Relaxed surfaces of TaHf2C3 (Immm)

Miller indices refer to the conventional cell with roughly a = 3.2 Å, b = 9.7 Å, c = 4.6 Å. A slab's termination, or an adsorbate's site, needn't be the most stable one. Unless it was free, the lattice is the bulk crystal's, which may come from another functional.

A (001) slab (12 C, 8 Hf and 4 Ta atoms), relaxed in r2SCAN:
24
Lattice="3.2317 0 0 0 9.7135 0 0 0 21.856" pbc="T T F"
C 1.616 1.546 7.479
C 1.616 4.857 7.499
C 1.616 8.167 7.479
Hf 0 3.221 7.555
Hf 0 6.492 7.555
Ta 0 0 7.694
C 0 3.278 9.747
C 0 6.435 9.747
C 0 0 9.779
Hf 1.616 1.643 9.822
Ta 1.616 4.857 9.794
Hf 1.616 8.071 9.822
Hf 0 3.214 12.034
Hf 0 6.5 12.034
Ta 0 0 12.062
C 1.616 1.579 12.109
C 1.616 4.857 12.077
C 1.616 8.135 12.109
Ta 1.616 4.857 14.161
Hf 1.616 1.636 14.301
Hf 1.616 8.078 14.301
C 0 0 14.357
C 0 3.31 14.377
C 0 6.403 14.377

A (001) slab with H added as an adsorbate (24 C, 1 H, 16 Hf and 8 Ta atoms), relaxed in r2SCAN with the first 24 atoms held:
49
Lattice="6.4634 0 0 0 9.7135 0 0 0 21.856" pbc="T T F"
C 1.616 1.546 6.229
C 4.848 1.546 6.229
C 1.616 4.857 6.249
C 4.848 4.857 6.249
C 1.616 8.167 6.229
C 4.848 8.167 6.229
Hf 0 3.221 6.305
Hf 3.232 3.221 6.305
Hf 0 6.492 6.305
Hf 3.232 6.492 6.305
Ta 0 0 6.444
Ta 3.232 0 6.444
C 0 0 8.529
C 3.232 0 8.529
C 0 3.278 8.497
C 3.232 3.278 8.497
Ta 1.616 4.857 8.544
Ta 4.848 4.857 8.544
C 0 6.435 8.497
C 3.232 6.435 8.497
Hf 1.616 1.643 8.572
Hf 4.848 1.643 8.572
Hf 1.616 8.071 8.572
Hf 4.848 8.071 8.572
Hf 0 3.211 10.796
Hf 3.232 3.213 10.78
C 1.615 4.858 10.837
C 4.848 4.858 10.837
Hf 0 6.507 10.784
Hf 3.232 6.508 10.772
Ta 0 9.708 10.803
Ta 3.232 9.702 10.789
C 1.612 1.583 10.867
C 4.851 1.583 10.867
C 1.614 8.135 10.861
C 4.849 8.135 10.861
Ta 1.658 4.9 12.901
Ta 4.806 4.9 12.901
Hf 1.644 1.601 13.031
Hf 4.819 1.601 13.031
Hf 1.611 8.083 13.046
Hf 4.852 8.083 13.046
C 0 -0.001 13.107
C 3.232 0.006 13.107
C 3.232 3.323 13.125
C 0 6.414 13.128
C 3.232 6.41 13.131
C 0 3.313 13.189
H 0 2.951 14.255
